Relaxed structures from a DFT study of S on N's site at the prismatic stacking fault on (11-20) in GaN (P63mc)

They can include metastable forms and reference structures, such as a clean host or a free molecule. Learned potentials proposed many of the starting structures, and made any amorphous part.

A guest at one site (Ga120N119S, charge +1), relaxed in r2SCAN:
240
Lattice="10.3685 0 0 0 11.0286 0 -2.5921 0 24.0629" pbc="T T T"
Ga -0.002 0.922 0.721
N 3.233 0.922 0.719
Ga 5.184 0.923 0.724
N 8.416 0.922 0.727
N 0.639 4.602 0.723
Ga 2.591 4.604 0.716
N 5.824 4.602 0.725
Ga 7.776 4.601 0.722
Ga -0.001 6.438 0.724
N 3.232 6.439 0.726
Ga 5.184 6.438 0.725
N 8.416 6.438 0.729
N 0.639 10.115 0.727
Ga 2.592 10.115 0.723
N 5.823 10.115 0.729
Ga 7.776 10.114 0.725
N 0.638 1.847 2.311
N 5.824 1.848 2.314
Ga 7.775 1.847 2.308
Ga 2.59 1.85 2.291
Ga -0.003 3.684 2.308
N 3.231 3.686 2.308
Ga 5.184 3.684 2.309
N 8.414 3.683 2.317
N 0.638 7.36 2.316
Ga 2.59 7.363 2.307
N 5.823 7.361 2.317
Ga 7.775 7.36 2.313
Ga -0.002 9.196 2.313
N 3.23 9.198 2.319
Ga 5.183 9.197 2.315
N 8.415 9.197 2.32
Ga -0.007 0.926 3.891
N 3.234 0.927 3.877
Ga 5.186 0.926 3.893
N 8.412 0.928 3.903
N 0.636 4.605 3.902
Ga 2.588 4.616 3.883
N 5.821 4.607 3.903
Ga 7.774 4.607 3.898
Ga -0.004 6.442 3.9
Ga 5.182 6.444 3.902
N 8.413 6.443 3.909
N 3.229 6.451 3.905
N 0.636 10.119 3.909
Ga 2.588 10.123 3.898
N 5.821 10.118 3.911
Ga 7.773 10.119 3.902
Ga 2.589 1.86 5.426
N 0.638 1.846 5.49
N 5.816 1.849 5.493
Ga 7.768 1.853 5.481
Ga -0.007 3.686 5.484
N 3.225 3.698 5.479
Ga 5.181 3.689 5.485
N 8.41 3.687 5.498
N 0.634 7.363 5.498
Ga 2.586 7.388 5.479
N 5.821 7.366 5.499
Ga 7.773 7.366 5.492
Ga -0.006 9.196 5.491
N 3.227 9.221 5.506
Ga 5.179 9.2 5.495
N 8.41 9.204 5.503
Ga -0.029 0.901 7.047
N 3.231 0.943 7.032
Ga 2.582 4.68 7.026
Ga 5.192 0.921 7.073
N 8.407 0.924 7.071
N 0.633 4.605 7.078
N 5.817 4.605 7.08
Ga 7.765 4.621 7.071
Ga -0.014 6.438 7.077
Ga 5.183 6.442 7.079
N 3.233 6.491 7.073
N 8.407 6.453 7.091
N 0.635 10.108 7.097
Ga 2.58 10.133 7.09
N 5.809 10.111 7.102
Ga 7.762 10.121 7.082
Ga 2.476 2.023 8.4
N 0.589 1.849 8.646
N 5.887 1.86 8.641
N 3.234 3.763 8.604
Ga 7.835 1.874 8.658
Ga -0.023 3.699 8.677
Ga 5.186 3.675 8.668
N 8.418 3.706 8.669
N 0.645 7.349 8.679
Ga 2.589 7.364 8.681
N 5.823 7.357 8.683
Ga 7.769 7.366 8.69
Ga -0.009 9.167 8.676
N 3.233 9.21 8.701
Ga 5.184 9.182 8.696
N 8.422 9.192 8.67
Ga 0.018 0.929 10.249
N 8.434 0.967 10.25
N 0.653 4.535 10.242
N 5.824 4.533 10.24
Ga 2.592 4.583 10.227
Ga 7.769 4.584 10.242
Ga -0.001 6.447 10.245
Ga 5.183 6.447 10.244
N 3.239 6.498 10.249
N 8.425 6.491 10.249
Ga 5.52 0.948 10.251
S 3.268 1.236 10.32
Ga 2.537 9.935 10.31
N 0.63 10.034 10.265
N 5.868 10.043 10.259
Ga 7.818 10.06 10.252
N 0.59 0.93 12.145
N 5.898 0.948 12.138
Ga 7.839 0.905 12.142
N 3.237 4.522 12.084
N 8.424 4.526 12.088
Ga -0.002 4.569 12.096
Ga 5.179 4.572 12.095
Ga 2.588 6.424 12.105
Ga 7.776 6.438 12.102
N 0.647 6.481 12.095
N 5.833 6.479 12.092
N 3.234 10.019 12.123
N 8.421 10.022 12.104
Ga -0.028 10.052 12.124
Ga 5.2 10.094 12.11
Ga 2.473 0.799 12.39
Ga 5.194 1.847 13.672
N 8.417 1.833 13.694
Ga -0.025 1.861 13.702
Ga 2.588 3.649 13.654
N 0.644 3.67 13.659
N 5.82 3.672 13.658
Ga 7.765 3.656 13.652
Ga -0.01 7.346 13.66
N 3.238 7.313 13.67
Ga 5.182 7.35 13.655
N 8.416 7.333 13.666
Ga 2.585 9.115 13.7
N 0.645 9.173 13.677
N 5.816 9.182 13.668
Ga 7.761 9.15 13.669
N 3.243 1.819 13.754
N 3.225 4.569 15.249
N 8.409 4.576 15.244
N 5.818 6.429 15.248
N 8.408 10.09 15.248
N 0.637 0.912 15.268
Ga 2.586 0.894 15.34
N 5.817 0.914 15.261
Ga 7.764 0.895 15.277
Ga -0.009 4.595 15.258
Ga 5.176 4.596 15.258
N 0.634 6.427 15.251
Ga 2.583 6.399 15.268
Ga 7.768 6.409 15.261
Ga -0.011 10.106 15.269
N 3.224 10.086 15.26
Ga 5.177 10.108 15.267
N 8.411 1.828 16.847
N 0.635 3.669 16.838
N 5.821 3.671 16.838
Ga 7.773 3.666 16.844
Ga -0.005 7.344 16.846
N 3.228 7.336 16.84
Ga 5.181 7.344 16.845
N 8.412 7.34 16.837
N 0.635 9.181 16.844
N 5.82 9.182 16.842
Ga 7.773 9.176 16.849
Ga -0.007 1.834 16.862
N 3.234 1.832 16.882
Ga 5.186 1.835 16.858
Ga 2.588 3.666 16.852
Ga 2.587 9.17 16.861
N 0.637 0.911 18.44
N 5.824 0.911 18.439
Ga 7.774 0.91 18.443
N -1.955 4.589 18.428
Ga -0.003 4.591 18.434
N 3.23 4.589 18.433
Ga 5.183 4.591 18.435
N 0.638 6.427 18.432
Ga 2.59 6.424 18.44
N 5.822 6.428 18.431
Ga 7.774 6.425 18.435
N -1.955 10.102 18.431
Ga -0.003 10.103 18.44
N 3.23 10.101 18.437
Ga 5.183 10.104 18.439
Ga 2.589 0.908 18.463
N -1.953 1.836 20.023
Ga -0.002 1.836 20.028
N 3.233 1.837 20.035
Ga 5.184 1.836 20.029
N 0.639 3.672 20.02
Ga 2.592 3.672 20.027
N 5.823 3.672 20.021
Ga 7.775 3.672 20.023
N -1.953 7.349 20.019
Ga -0.001 7.349 20.023
N 3.231 7.348 20.022
Ga 5.184 7.349 20.024
N 0.639 9.185 20.024
Ga 2.591 9.183 20.031
N 5.823 9.185 20.024
Ga 7.775 9.185 20.026
N 0.64 0.916 21.612
Ga 2.592 0.917 21.62
N 5.824 0.916 21.614
Ga 7.776 0.917 21.613
N -1.953 4.596 21.608
Ga 0 4.596 21.608
N 3.232 4.596 21.611
Ga 5.184 4.596 21.611
N 0.64 6.432 21.611
Ga 2.592 6.432 21.614
N 5.824 6.432 21.612
Ga 7.776 6.432 21.611
N -1.953 10.109 21.61
Ga 0 10.109 21.613
N 3.232 10.109 21.614
Ga 5.184 10.109 21.613
N -1.953 1.842 23.199
Ga -0.001 1.842 23.194
N 3.233 1.842 23.203
Ga 5.184 1.841 23.2
N 0.64 3.678 23.197
Ga 2.592 3.678 23.199
N 5.824 3.677 23.2
Ga 7.776 3.678 23.197
N -1.953 7.355 23.199
Ga 0 7.355 23.197
N 3.232 7.355 23.2
Ga 5.184 7.355 23.199
N 0.64 9.191 23.202
Ga 2.592 9.191 23.203
N 5.824 9.191 23.203
Ga 7.776 9.191 23.2

A guest at one site (Ga120N119S, charge +1), relaxed in r2SCAN:
240
Lattice="10.3685 0 0 0 11.0286 0 -2.5921 0 24.0629" pbc="T T T"
Ga -0.003 0.917 0.717
N 3.23 0.917 0.719
Ga 5.182 0.917 0.72
N 8.413 0.918 0.724
N 0.637 4.597 0.72
Ga 2.589 4.598 0.701
N 5.823 4.597 0.723
Ga 7.774 4.597 0.716
Ga -0.004 6.434 0.718
N 3.23 6.433 0.719
Ga 5.182 6.434 0.72
N 8.414 6.433 0.726
N 0.637 10.11 0.725
Ga 2.589 10.11 0.715
N 5.822 10.11 0.727
Ga 7.774 10.11 0.721
N 0.635 1.838 2.313
Ga 2.587 1.836 2.298
N 5.82 1.836 2.316
Ga 7.772 1.837 2.307
Ga -0.008 3.673 2.297
N 3.232 3.669 2.284
Ga 5.184 3.672 2.301
N 8.41 3.674 2.31
N 0.635 7.352 2.315
Ga 2.587 7.357 2.297
N 5.82 7.353 2.316
Ga 7.773 7.353 2.309
Ga -0.005 9.189 2.307
N 3.228 9.192 2.31
Ga 5.181 9.19 2.309
N 8.412 9.189 2.317
Ga 2.586 4.595 3.838
Ga -0.008 0.914 3.892
N 3.225 0.924 3.898
Ga 5.177 0.915 3.897
N 8.408 0.919 3.905
N 0.635 4.591 3.895
N 5.816 4.592 3.901
Ga 7.767 4.596 3.888
Ga -0.008 6.43 3.895
N 3.225 6.43 3.891
Ga 5.18 6.43 3.895
N 8.409 6.431 3.907
N 0.633 10.107 3.905
Ga 2.585 10.118 3.885
N 5.819 10.109 3.907
Ga 7.771 10.11 3.898
N 3.225 3.677 5.443
N 0.633 1.829 5.499
Ga 2.581 1.831 5.482
N 5.806 1.831 5.504
Ga 7.761 1.832 5.487
Ga -0.025 3.656 5.461
Ga 5.188 3.672 5.484
N 8.406 3.667 5.481
N 0.634 7.348 5.494
N 5.815 7.344 5.497
Ga 2.585 7.384 5.452
Ga 7.766 7.357 5.487
Ga -0.013 9.184 5.486
N 3.233 9.195 5.472
Ga 5.185 9.184 5.489
N 8.406 9.191 5.498
Ga 2.479 4.739 6.839
Ga -0.028 0.881 7.057
N 3.225 0.871 7.06
Ga 5.184 0.89 7.082
N 8.406 0.911 7.075
N 0.583 4.597 7.063
N 5.871 4.596 7.063
Ga 7.822 4.619 7.057
Ga 5.186 6.422 7.08
Ga -0.029 6.451 7.084
N 3.225 6.479 7.06
N 8.404 6.459 7.094
N 0.632 10.084 7.091
Ga 2.582 10.063 7.062
N 5.813 10.086 7.095
Ga 7.763 10.104 7.086
Ga 2.488 1.56 8.683
N 0.595 1.793 8.677
N 5.881 1.785 8.678
Ga 7.828 1.815 8.689
Ga 5.515 3.649 8.69
Ga 0.009 3.651 8.689
S 3.26 3.667 8.671
N 8.422 3.677 8.678
N 0.642 7.338 8.681
N 5.816 7.333 8.681
Ga 2.582 7.359 8.692
Ga 7.762 7.371 8.698
Ga -0.008 9.168 8.695
N 3.231 9.178 8.676
Ga 5.177 9.163 8.694
N 8.416 9.193 8.681
Ga 5.198 0.908 10.245
Ga -0.015 0.904 10.27
N 3.251 0.898 10.255
N 8.428 0.957 10.261
N 0.593 4.549 10.272
N 5.896 4.561 10.279
Ga 7.841 4.6 10.273
Ga -0.013 6.483 10.265
N 3.233 6.533 10.289
Ga 5.186 6.455 10.26
N 8.426 6.514 10.263
N 0.653 10.028 10.261
Ga 2.597 10.018 10.284
N 5.834 10.031 10.256
Ga 7.776 10.075 10.258
Ga 2.48 4.699 10.454
Ga 2.591 0.907 12.113
Ga 7.772 0.926 12.111
N 0.653 0.966 12.1
N 5.829 0.971 12.093
Ga -0.019 4.609 12.149
Ga 5.203 4.6 12.127
N 8.426 4.565 12.125
N 0.661 6.51 12.107
N 5.827 6.507 12.106
Ga 7.767 6.47 12.118
N 3.245 10.029 12.121
N 8.426 10.047 12.104
Ga -0.002 10.083 12.118
Ga 5.189 10.085 12.114
N 3.256 4.604 12.181
Ga 2.606 6.539 12.168
N 3.234 1.837 13.657
N 8.42 1.836 13.661
Ga -0.004 1.857 13.655
Ga 5.179 1.857 13.652
N 0.645 3.683 13.675
Ga 2.587 3.662 13.692
N 5.828 3.682 13.673
Ga 7.771 3.659 13.669
Ga -0.008 7.379 13.675
N 3.249 7.381 13.723
Ga 5.19 7.383 13.679
N 8.42 7.355 13.677
N 0.644 9.199 13.681
Ga 2.587 9.192 13.697
N 5.834 9.203 13.677
Ga 7.775 9.179 13.669
N 0.636 0.935 15.247
N 5.82 0.936 15.246
Ga 2.585 0.921 15.264
Ga 7.77 0.914 15.259
Ga -0.008 4.608 15.27
N 3.229 4.592 15.271
Ga 5.179 4.609 15.268
N 8.412 4.589 15.254
N 0.636 6.442 15.255
Ga 2.585 6.423 15.286
N 5.823 6.442 15.257
Ga 7.772 6.423 15.267
Ga -0.008 10.131 15.268
N 3.231 10.121 15.269
Ga 5.181 10.131 15.266
N 8.412 10.11 15.254
Ga -0.003 1.846 16.845
N 3.23 1.843 16.842
Ga 5.183 1.846 16.844
N 8.414 1.84 16.838
N 0.638 3.681 16.844
N 5.823 3.682 16.843
Ga 7.774 3.676 16.849
Ga -0.002 7.361 16.849
N 8.415 7.355 16.842
N 0.638 9.197 16.841
N 5.822 9.197 16.841
Ga 7.775 9.192 16.847
Ga 2.59 3.677 16.86
N 3.231 7.358 16.854
Ga 5.183 7.361 16.85
Ga 2.591 9.195 16.855
N 0.639 0.923 18.428
Ga 2.591 0.921 18.435
N 5.823 0.923 18.429
Ga 7.775 0.92 18.432
N -1.954 4.599 18.432
Ga -0.002 4.601 18.435
N 3.232 4.601 18.439
Ga 5.184 4.601 18.436
N 0.639 6.437 18.432
Ga 2.591 6.436 18.443
N 5.824 6.437 18.434
Ga 7.775 6.435 18.435
N -1.953 10.113 18.432
Ga -0.002 10.115 18.435
N 3.232 10.115 18.438
Ga 5.184 10.115 18.436
N -1.953 1.841 20.019
Ga -0.001 1.842 20.019
N 3.231 1.842 20.021
Ga 5.184 1.842 20.02
N 0.64 3.677 20.017
Ga 2.592 3.678 20.025
N 5.824 3.678 20.02
Ga 7.775 3.677 20.02
N -1.953 7.356 20.021
Ga -0.001 7.357 20.021
N 3.232 7.358 20.026
Ga 5.184 7.357 20.024
N 0.639 9.193 20.02
Ga 2.592 9.193 20.025
N 5.824 9.193 20.021
Ga 7.776 9.193 20.021
N 0.639 0.919 21.606
Ga 2.591 0.92 21.608
N 5.823 0.92 21.609
Ga 7.775 0.92 21.606
N -1.953 4.599 21.608
Ga -0.001 4.598 21.602
N 3.232 4.599 21.611
Ga 5.184 4.598 21.608
N 0.639 6.434 21.607
Ga 2.591 6.435 21.611
N 5.824 6.434 21.611
Ga 7.775 6.435 21.608
N -1.953 10.113 21.61
Ga -0.001 10.113 21.607
N 3.232 10.113 21.613
Ga 5.184 10.113 21.609
N -1.954 1.84 23.198
Ga -0.002 1.839 23.191
N 3.231 1.84 23.2
Ga 5.183 1.839 23.195
N 0.639 3.675 23.188
Ga 2.591 3.676 23.194
N 5.823 3.676 23.197
Ga 7.774 3.676 23.191
N -1.954 7.355 23.198
Ga -0.002 7.356 23.191
N 3.231 7.355 23.201
Ga 5.183 7.355 23.196
N 0.639 9.191 23.196
Ga 2.591 9.191 23.197
N 5.823 9.191 23.199
Ga 7.774 9.191 23.195

A guest at one site (Ga120N119S, charge +1), relaxed in r2SCAN:
240
Lattice="10.3685 0 0 0 11.0286 0 -2.5921 0 24.0629" pbc="T T T"
Ga -0.007 0.919 0.707
N 3.233 0.915 0.693
Ga 5.185 0.918 0.71
N 8.411 0.919 0.719
N 0.636 4.598 0.721
Ga 2.588 4.602 0.705
N 5.821 4.598 0.723
Ga 7.773 4.598 0.716
Ga -0.005 6.434 0.716
N 3.229 6.437 0.719
Ga 5.182 6.435 0.718
N 8.412 6.434 0.725
N 0.635 10.112 0.722
Ga 2.588 10.11 0.709
N 5.82 10.111 0.725
Ga 7.773 10.11 0.716
Ga 2.587 1.841 2.248
N 0.636 1.839 2.305
N 5.817 1.839 2.31
Ga 7.768 1.841 2.297
Ga -0.007 3.677 2.302
N 3.226 3.677 2.3
Ga 5.18 3.678 2.303
N 8.41 3.676 2.315
N 0.634 7.355 2.314
Ga 2.586 7.365 2.294
N 5.82 7.357 2.315
Ga 7.771 7.356 2.307
Ga -0.007 9.19 2.303
N 3.226 9.199 2.311
Ga 5.178 9.192 2.307
N 8.409 9.193 2.315
Ga -0.024 0.906 3.872
N 3.227 0.924 3.851
Ga 5.189 0.921 3.895
N 8.407 0.913 3.89
N 0.634 4.598 3.899
Ga 2.585 4.632 3.86
N 5.816 4.595 3.902
Ga 7.767 4.602 3.893
Ga -0.012 6.434 3.894
N 3.233 6.443 3.882
Ga 5.185 6.435 3.897
N 8.406 6.437 3.905
N 0.634 10.107 3.908
Ga 2.582 10.107 3.895
N 5.807 10.109 3.913
Ga 7.762 10.107 3.898
Ga 2.487 1.978 5.257
N 0.586 1.851 5.475
N 5.871 1.851 5.475
Ga 7.827 1.857 5.472
Ga -0.025 3.707 5.493
N 3.225 3.727 5.469
Ga 5.188 3.68 5.491
N 8.406 3.702 5.502
N 0.633 7.338 5.5
Ga 2.585 7.309 5.476
N 5.813 7.34 5.505
Ga 7.766 7.344 5.497
N 3.226 9.149 5.48
Ga -0.024 9.168 5.474
Ga 5.189 9.179 5.499
N 8.407 9.182 5.488
Ga 0.011 0.91 7.094
S 3.237 0.942 7.111
Ga 5.502 0.906 7.094
N 8.416 0.929 7.098
N 0.631 4.586 7.096
Ga 2.577 4.606 7.09
N 5.805 4.581 7.097
Ga 7.758 4.613 7.092
Ga -0.013 6.425 7.093
N 3.219 6.437 7.099
Ga 5.172 6.42 7.094
N 8.406 6.444 7.098
Ga 2.486 9.85 7.092
N 0.584 10.068 7.098
N 5.872 10.064 7.098
Ga 7.826 10.087 7.094
N 0.596 1.851 8.717
N 5.88 1.851 8.714
Ga 7.824 1.874 8.727
Ga -0.025 3.694 8.704
N 3.238 3.736 8.715
Ga 5.19 3.666 8.707
N 8.415 3.705 8.685
N 0.643 7.337 8.688
Ga 2.586 7.331 8.723
N 5.824 7.34 8.684
Ga 7.767 7.36 8.703
Ga -0.022 9.152 8.728
N 3.236 9.157 8.708
Ga 5.189 9.164 8.701
N 8.417 9.184 8.701
Ga 2.481 2.012 8.97
N 5.824 10.057 10.25
Ga -0.021 0.919 10.282
Ga 5.202 0.939 10.265
N 3.253 0.986 10.318
N 8.424 0.965 10.269
N 0.659 4.544 10.257
N 5.834 4.543 10.259
Ga 2.598 4.638 10.283
Ga 7.773 4.588 10.263
Ga -0.004 6.451 10.264
N 3.254 6.512 10.285
Ga 5.195 6.454 10.264
N 8.426 6.492 10.258
N 0.654 10.052 10.256
Ga 2.591 10.088 10.266
Ga 7.768 10.088 10.262
Ga 7.778 0.924 12.124
N 0.654 0.963 12.112
N 5.838 0.968 12.107
N 3.247 4.549 12.116
N 8.431 4.538 12.101
Ga 0.003 4.581 12.114
Ga 5.188 4.585 12.116
Ga 7.782 6.449 12.115
N 0.653 6.492 12.104
Ga 2.594 6.46 12.136
N 5.841 6.491 12.105
N 3.244 10.036 12.104
N 8.427 10.044 12.1
Ga 0.001 10.082 12.118
Ga 5.186 10.09 12.113
Ga 2.594 0.907 12.158
N 3.241 1.833 13.685
N 8.423 1.832 13.67
Ga -0.003 1.855 13.664
Ga 5.185 1.856 13.663
N 0.647 3.677 13.667
Ga 2.59 3.656 13.664
N 5.832 3.679 13.668
Ga 7.775 3.656 13.657
N 3.243 7.349 13.685
N 8.423 7.346 13.672
Ga -0.004 7.367 13.665
Ga 5.186 7.37 13.664
N 0.647 9.189 13.673
Ga 2.59 9.166 13.67
N 5.831 9.193 13.669
Ga 7.774 9.168 13.662
N 8.414 4.585 15.247
N 8.414 10.101 15.248
N 0.637 0.924 15.25
Ga 2.587 0.907 15.271
N 5.823 0.925 15.25
Ga 7.772 0.906 15.26
Ga -0.005 4.604 15.258
N 3.23 4.585 15.252
Ga 5.18 4.605 15.259
N 0.638 6.437 15.25
Ga 2.588 6.417 15.268
N 5.823 6.438 15.25
Ga 7.772 6.418 15.26
Ga -0.005 10.12 15.26
N 3.23 10.103 15.252
Ga 5.18 10.121 15.259
Ga -0.002 1.841 16.841
N 3.232 1.836 16.844
Ga 5.184 1.841 16.842
N 8.415 1.835 16.837
N 0.639 3.677 16.836
Ga 2.592 3.672 16.844
N 5.823 3.677 16.838
Ga 7.776 3.672 16.84
N 3.232 7.35 16.842
N 8.415 7.349 16.837
Ga -0.001 7.354 16.841
Ga 5.184 7.355 16.842
N 0.639 9.191 16.837
Ga 2.592 9.185 16.844
N 5.823 9.191 16.837
Ga 7.775 9.185 16.841
N 0.64 0.918 18.425
Ga 2.592 0.916 18.432
N 5.824 0.918 18.428
Ga 7.776 0.916 18.428
N -1.953 4.595 18.426
Ga -0.001 4.597 18.427
N 3.232 4.595 18.429
Ga 5.184 4.597 18.429
N 0.639 6.433 18.428
Ga 2.592 6.431 18.432
N 5.824 6.433 18.429
Ga 7.776 6.431 18.429
N -1.953 10.108 18.427
Ga -0.001 10.11 18.428
N 3.232 10.109 18.43
Ga 5.184 10.111 18.429
N -1.953 1.839 20.015
Ga -0.001 1.839 20.01
N 3.232 1.839 20.018
Ga 5.184 1.839 20.015
N 0.639 3.675 20.014
Ga 2.592 3.675 20.017
N 5.824 3.676 20.017
Ga 7.776 3.675 20.015
N -1.953 7.353 20.017
Ga -0.001 7.353 20.014
N 3.232 7.353 20.019
Ga 5.184 7.353 20.017
N 0.64 9.189 20.016
Ga 2.592 9.189 20.018
N 5.824 9.19 20.018
Ga 7.776 9.189 20.016
N 0.64 0.917 21.597
Ga 2.592 0.919 21.602
N 5.823 0.918 21.605
Ga 7.774 0.918 21.6
N -1.953 4.597 21.605
Ga -0.001 4.598 21.598
N 3.231 4.597 21.607
Ga 5.183 4.597 21.603
N 0.639 6.433 21.604
Ga 2.591 6.433 21.605
N 5.823 6.433 21.608
Ga 7.775 6.433 21.603
N -1.953 10.111 21.606
Ga -0.001 10.11 21.6
N 3.231 10.111 21.608
Ga 5.183 10.11 21.604
N -1.955 1.841 23.191
Ga -0.003 1.842 23.172
N 3.231 1.841 23.194
Ga 5.182 1.841 23.187
N 0.638 3.677 23.19
Ga 2.591 3.678 23.19
N 5.822 3.677 23.197
Ga 7.773 3.678 23.189
N -1.955 7.354 23.196
Ga -0.002 7.354 23.186
N 3.23 7.354 23.197
Ga 5.182 7.354 23.192
N 0.638 9.189 23.193
Ga 2.59 9.19 23.192
N 5.822 9.19 23.197
Ga 7.774 9.19 23.19

A guest at one site (Ga120N119S, charge +1), relaxed in r2SCAN:
240
Lattice="10.3685 0 0 0 11.0286 0 -2.5921 0 24.0629" pbc="T T T"
Ga -0.007 0.917 0.711
N 3.226 0.926 0.718
Ga 5.178 0.919 0.715
N 8.409 0.92 0.723
N 0.636 4.594 0.714
Ga 2.587 4.596 0.656
N 5.817 4.595 0.719
Ga 7.768 4.597 0.706
Ga -0.007 6.433 0.711
N 3.226 6.432 0.708
Ga 5.181 6.434 0.712
N 8.41 6.432 0.723
N 0.634 10.111 0.722
Ga 2.586 10.12 0.703
N 5.82 10.112 0.723
Ga 7.772 10.111 0.715
N 0.634 1.834 2.317
Ga 2.582 1.832 2.303
N 5.807 1.836 2.322
Ga 7.761 1.832 2.306
Ga -0.024 3.661 2.28
N 3.227 3.677 2.259
Ga 5.189 3.677 2.303
N 8.407 3.667 2.299
N 0.634 7.353 2.309
Ga 2.586 7.385 2.269
N 5.816 7.35 2.312
Ga 7.767 7.356 2.303
Ga -0.012 9.19 2.302
N 3.233 9.196 2.289
Ga 5.185 9.19 2.305
N 8.406 9.19 2.313
Ga 2.485 4.731 3.663
Ga -0.025 0.894 3.881
N 3.225 0.87 3.885
Ga 5.188 0.905 3.907
N 8.406 0.906 3.894
N 0.585 4.606 3.883
N 5.872 4.607 3.882
Ga 7.826 4.61 3.88
Ga 5.188 6.435 3.901
Ga -0.025 6.463 3.903
N 3.225 6.478 3.878
N 8.406 6.454 3.909
N 0.632 10.093 3.907
Ga 2.584 10.058 3.884
N 5.813 10.096 3.912
Ga 7.765 10.096 3.906
Ga 2.486 1.557 5.505
N 0.584 1.796 5.507
N 5.871 1.794 5.507
Ga 7.827 1.802 5.506
Ga 0.012 3.671 5.507
S 3.24 3.68 5.511
Ga 5.509 3.669 5.506
N 8.415 3.677 5.508
N 0.632 7.343 5.508
Ga 2.58 7.348 5.507
N 5.805 7.338 5.508
Ga 7.76 7.358 5.507
Ga -0.01 9.186 5.506
N 3.22 9.182 5.507
Ga 5.175 9.181 5.506
N 8.405 9.192 5.508
Ga -0.027 0.882 7.125
N 3.225 0.874 7.124
Ga 5.185 0.893 7.1
N 8.406 0.911 7.117
N 0.584 4.599 7.132
N 5.871 4.6 7.132
Ga 7.824 4.62 7.129
Ga 5.185 6.425 7.109
Ga -0.029 6.453 7.105
N 3.225 6.487 7.136
N 8.405 6.461 7.104
N 0.632 10.085 7.105
Ga 2.582 10.066 7.124
N 5.813 10.088 7.101
Ga 7.762 10.105 7.103
Ga 2.481 4.745 7.351
N 0.644 1.827 8.685
Ga 2.583 1.847 8.71
N 5.817 1.831 8.68
Ga 7.762 1.849 8.709
Ga -0.023 3.64 8.739
N 3.237 3.679 8.744
Ga 5.19 3.658 8.715
N 8.417 3.67 8.705
N 0.645 7.346 8.696
N 5.826 7.345 8.694
Ga 7.768 7.373 8.717
Ga -0.011 9.169 8.716
N 3.244 9.2 8.715
Ga 5.187 9.171 8.713
N 8.417 9.194 8.691
Ga 2.587 7.401 8.753
Ga 0.001 0.932 10.261
Ga 5.186 0.934 10.258
N 3.246 0.982 10.259
N 8.429 0.976 10.255
N 0.656 4.531 10.268
N 5.836 4.537 10.263
Ga 2.596 4.562 10.323
Ga 7.775 4.578 10.269
Ga 0.003 6.444 10.263
Ga 5.187 6.447 10.264
N 3.244 6.479 10.27
N 8.431 6.484 10.255
N 0.654 10.055 10.256
Ga 2.594 10.107 10.27
N 5.84 10.058 10.256
Ga 7.78 10.097 10.259
Ga 2.597 0.941 12.116
Ga 7.781 0.936 12.11
N 0.656 0.979 12.1
N 5.84 0.98 12.098
N 3.255 4.549 12.135
N 8.431 4.542 12.106
Ga 0.001 4.584 12.121
Ga 5.196 4.586 12.121
N 0.656 6.491 12.103
Ga 2.597 6.458 12.124
N 5.842 6.493 12.102
Ga 7.783 6.452 12.111
Ga 0.005 10.097 12.112
N 3.249 10.062 12.106
Ga 5.191 10.1 12.111
N 8.432 10.056 12.1
N 3.242 1.838 13.671
N 8.425 1.836 13.666
Ga -0.001 1.858 13.656
Ga 5.185 1.859 13.656
N 0.649 3.681 13.671
Ga 2.591 3.658 13.675
N 5.835 3.681 13.673
Ga 7.777 3.658 13.661
Ga 0 7.375 13.657
N 3.243 7.357 13.674
Ga 5.186 7.376 13.658
N 8.426 7.352 13.666
N 0.649 9.198 13.666
Ga 2.593 9.179 13.66
N 5.834 9.199 13.666
Ga 7.777 9.175 13.655
N 0.639 0.928 15.245
N 5.824 0.929 15.246
N 8.416 4.591 15.247
N 0.64 6.444 15.245
N 5.824 6.444 15.247
N 3.232 10.106 15.249
N 8.416 10.105 15.245
Ga 2.589 0.909 15.258
Ga 7.773 0.909 15.254
Ga -0.004 4.611 15.256
N 3.232 4.593 15.256
Ga 5.182 4.611 15.258
Ga 2.589 6.426 15.259
Ga 7.773 6.424 15.254
Ga -0.003 10.124 15.254
Ga 5.182 10.125 15.255
Ga 0 1.844 16.835
N 3.232 1.839 16.837
Ga 5.185 1.844 16.837
N 8.417 1.838 16.834
N 0.641 3.68 16.833
Ga 2.593 3.675 16.842
N 5.825 3.68 16.836
Ga 7.777 3.675 16.837
Ga 0 7.359 16.835
N 3.233 7.354 16.838
Ga 5.185 7.359 16.837
N 8.417 7.353 16.834
N 0.64 9.195 16.833
Ga 2.593 9.19 16.838
N 5.825 9.196 16.835
Ga 7.777 9.19 16.836
N 0.64 0.921 18.423
Ga 2.593 0.919 18.426
N 5.824 0.922 18.426
Ga 7.777 0.919 18.424
N -1.952 4.598 18.424
Ga 0 4.6 18.419
N 3.233 4.598 18.428
Ga 5.185 4.6 18.425
N 0.64 6.436 18.423
Ga 2.593 6.434 18.426
N 5.825 6.436 18.426
Ga 7.776 6.434 18.424
N -1.952 10.111 18.425
Ga 0 10.114 18.423
N 3.233 10.112 18.427
Ga 5.185 10.114 18.425
N -1.952 1.84 20.014
Ga 0 1.84 20.009
N 3.232 1.841 20.017
Ga 5.184 1.841 20.012
N 0.641 3.676 20.005
Ga 2.593 3.677 20.011
N 5.824 3.677 20.014
Ga 7.775 3.677 20.008
N -1.953 7.356 20.014
Ga 0 7.357 20.007
N 3.232 7.356 20.016
Ga 5.184 7.356 20.012
N 0.64 9.192 20.012
Ga 2.592 9.192 20.013
N 5.824 9.192 20.015
Ga 7.776 9.192 20.011
N 0.639 0.918 21.601
Ga 2.591 0.919 21.6
N 5.822 0.919 21.605
Ga 7.774 0.919 21.598
N -1.954 4.599 21.6
Ga -0.002 4.6 21.581
N 3.232 4.599 21.603
Ga 5.183 4.599 21.596
N 0.639 6.435 21.598
Ga 2.592 6.435 21.599
N 5.823 6.435 21.605
Ga 7.774 6.435 21.598
N -1.954 10.111 21.605
Ga -0.002 10.112 21.595
N 3.231 10.112 21.606
Ga 5.183 10.111 21.601
N -1.956 1.84 23.194
Ga -0.004 1.838 23.18
N 3.229 1.839 23.197
Ga 5.181 1.838 23.188
N 0.641 3.671 23.164
Ga 2.593 3.675 23.182
N 5.819 3.676 23.191
Ga 7.77 3.675 23.178
N -1.956 7.354 23.194
Ga -0.004 7.359 23.177
N 3.229 7.355 23.195
Ga 5.181 7.355 23.188
N 0.637 9.194 23.19
Ga 2.59 9.192 23.189
N 5.821 9.191 23.196
Ga 7.772 9.191 23.187
